Relaxed structures: P63/mmc C(0001) on Pnma BiCuS2(001)

14 cells of C(0001) on 3 of BiCuS2(001), with [5-4-10] along [100]; the film is strained by +3.7% and −4.9% in the plane and −0.3% along its normal. The learned potential PET-MAD placed the film on the substrate, for up to three pairs of terminations. DFT then relaxed up to 6 Å on each side of the interface, with the rest of the substrate held and the rest of the film rigid, and the same atoms of each slab alone.

The interface (Bi24C112Cu24S48), relaxed in r2SCAN+rVV10:
208
Lattice="0 6.1787 0 -11.6752 0 0 0 0 53.76" pbc="T T F"
S -8.757 5.334 6.578
S -4.865 5.334 6.578
S -0.973 5.334 6.578
Cu -8.754 1.258 7.273
Cu -4.863 1.258 7.273
Cu -0.971 1.258 7.273
S -10.7 2.244 7.754
S -6.808 2.244 7.754
S -2.916 2.244 7.754
Bi -10.703 4.765 8.277
Bi -6.811 4.765 8.277
Bi -2.92 4.765 8.277
Bi -8.76 1.469 10.255
Bi -4.868 1.469 10.255
Bi -0.976 1.469 10.255
S -8.757 3.982 10.731
S -4.865 3.982 10.731
S -0.973 3.982 10.731
Cu -10.702 4.657 11.792
Cu -6.811 4.657 11.792
Cu -2.919 4.657 11.792
S -10.702 0.754 11.907
S -6.811 0.754 11.907
S -2.919 0.754 11.907
S -10.702 3.844 13.924
S -6.811 3.844 13.924
S -2.919 3.844 13.924
Cu -10.702 1.568 14.038
Cu -6.811 1.568 14.038
Cu -2.919 1.568 14.038
S -8.756 0.854 15.089
S -4.865 0.854 15.089
S -0.973 0.854 15.089
Bi -8.756 4.52 15.621
Bi -4.865 4.52 15.621
Bi -0.973 4.52 15.621
Bi -10.702 1.659 17.401
Bi -6.811 1.659 17.401
Bi -2.919 1.659 17.401
S -10.702 5.324 17.933
S -6.811 5.324 17.933
S -2.919 5.324 17.933
Cu -8.756 4.611 18.984
Cu -4.865 4.611 18.984
Cu -0.973 4.611 18.984
S -8.756 2.335 19.099
S -4.865 2.335 19.099
S -0.973 2.335 19.099
S -8.756 5.424 21.116
S -4.865 5.424 21.116
S -0.973 5.424 21.116
Cu -8.756 1.521 21.23
Cu -4.865 1.521 21.23
Cu -0.973 1.521 21.23
S -10.702 2.235 22.281
S -6.811 2.235 22.281
S -2.919 2.235 22.281
Bi -10.702 4.748 22.813
Bi -6.811 4.748 22.813
Bi -2.919 4.748 22.813
Bi -8.756 1.431 24.593
Bi -4.865 1.431 24.593
Bi -0.973 1.431 24.593
S -8.756 3.944 25.125
S -4.865 3.944 25.125
S -0.973 3.944 25.125
Cu -10.702 4.657 26.176
Cu -6.811 4.657 26.176
Cu -2.919 4.657 26.176
S -10.702 0.754 26.291
S -6.811 0.754 26.291
S -2.919 0.754 26.291
S -10.702 3.844 28.308
S -6.811 3.844 28.308
S -2.919 3.844 28.308
Cu -10.702 1.568 28.423
Cu -6.811 1.568 28.423
Cu -2.919 1.568 28.423
S -8.755 0.881 29.496
S -4.864 0.883 29.499
S -0.973 0.88 29.495
Bi -8.755 4.552 29.973
Bi -4.862 4.555 29.975
Bi -0.97 4.551 29.974
Bi -10.695 1.701 31.879
Bi -6.793 1.703 31.892
Bi -2.909 1.701 31.895
S -10.692 5.378 32.497
S -6.798 5.378 32.505
S -2.905 5.375 32.511
Cu -8.745 4.439 33.003
Cu -4.853 4.439 33.019
Cu -0.959 4.434 33.016
S -8.749 2.29 33.554
S -4.849 2.294 33.583
S -0.956 2.284 33.565
C -4.145 0.268 36.713
C -0.259 0.291 36.708
C -9.435 0.729 36.728
C -1.642 0.708 36.728
C -10.815 1.155 36.735
C -9.98 3.36 36.748
C -6.099 3.373 36.739
C -7.48 3.798 36.73
C -3.594 3.815 36.718
C -4.977 4.234 36.702
C -1.094 4.26 36.714
C -10.269 4.704 36.7
C -2.476 4.681 36.694
C -11.651 5.125 36.691
C -7.764 5.142 36.692
C -9.146 5.563 36.693
C -5.263 5.579 36.69
C -6.643 6.003 36.698
C -2.763 6.025 36.699
C -6.933 1.166 36.75
C -8.313 1.59 36.769
C -4.43 1.61 36.759
C -5.812 2.029 36.765
C -1.928 2.051 36.767
C -11.102 2.498 36.759
C -3.309 2.47 36.758
C -8.6 2.934 36.769
C -0.809 2.917 36.759
C -8.079 0.397 40.09
C -0.286 0.375 40.089
C -9.46 0.821 40.09
C -5.577 0.837 40.094
C -6.958 1.259 40.095
C -3.075 1.279 40.096
C -4.456 1.7 40.097
C -0.573 1.718 40.094
C -1.953 2.141 40.096
C -9.748 2.164 40.094
C -11.13 2.583 40.094
C -7.245 2.602 40.094
C -8.626 3.026 40.093
C -4.741 3.043 40.093
C -6.123 3.465 40.092
C -2.241 3.485 40.091
C -11.415 3.927 40.088
C -3.622 3.908 40.091
C -1.121 4.349 40.088
C -8.913 4.37 40.086
C -10.294 4.79 40.085
C -6.412 4.808 40.087
C -7.793 5.232 40.086
C -3.91 5.251 40.089
C -5.292 5.671 40.089
C -1.408 5.692 40.088
C -10.579 6.134 40.087
C -2.79 6.114 40.09
C -4.175 0.359 43.428
C -0.291 0.375 43.428
C -9.464 0.816 43.428
C -1.673 0.8 43.428
C -10.846 1.242 43.428
C -6.963 1.257 43.428
C -8.344 1.683 43.428
C -4.461 1.699 43.428
C -5.843 2.124 43.428
C -1.959 2.14 43.428
C -11.132 2.581 43.428
C -3.341 2.566 43.428
C -8.63 3.023 43.428
C -0.839 3.007 43.428
C -10.012 3.448 43.428
C -6.128 3.464 43.428
C -7.51 3.889 43.428
C -3.627 3.905 43.428
C -5.009 4.331 43.428
C -1.125 4.347 43.428
C -10.298 4.788 43.428
C -2.507 4.772 43.428
C -7.796 5.229 43.428
C -0.005 5.213 43.428
C -9.178 5.655 43.428
C -5.295 5.671 43.428
C -6.676 6.096 43.428
C -2.793 6.112 43.428
C -2.872 0.137 47.004
C -10.663 0.154 47.005
C -8.161 0.595 47.005
C -0.37 0.579 47.004
C -9.543 1.02 47.004
C -5.66 1.036 47.005
C -7.041 1.461 47.004
C -3.158 1.478 47.005
C -4.539 1.903 47.004
C -0.656 1.919 47.005
C -2.038 2.344 47.004
C -9.829 2.36 47.005
C -11.211 2.785 47.004
C -7.327 2.802 47.005
C -8.709 3.227 47.004
C -4.826 3.243 47.005
C -6.207 3.668 47.004
C -2.324 3.684 47.005
C -11.497 4.126 47.005
C -3.705 4.109 47.004
C -8.995 4.567 47.005
C -1.204 4.551 47.004
C -10.377 4.992 47.004
C -6.494 5.008 47.005
C -7.875 5.433 47.004
C -3.992 5.45 47.005
C -5.373 5.875 47.004
C -1.49 5.891 47.005
